Relaxed crystal structures

Ti6O (P-31c), relaxed in r2SCAN:
{"group": "P-31c", "cell": {"a": 5.103, "c": 9.444}, "sites": [["Ti", "12i", -0.005, 0.3316, 0.619], ["O", "2c", "1/3", "2/3", 0.25]]}

Ti4CO (Imma), relaxed in r2SCAN:
{"group": "Imma", "cell": {"a": 6.205, "b": 6.289, "c": 7.734}, "sites": [["Ti", "8h", 0, 0.9835, 0.2666], ["Ti", "8i", 0.2298, 0.25, 1.0165], ["C", "4a", 0, 0, 0], ["O", "4d", 0.25, 0.25, 0.75]]}
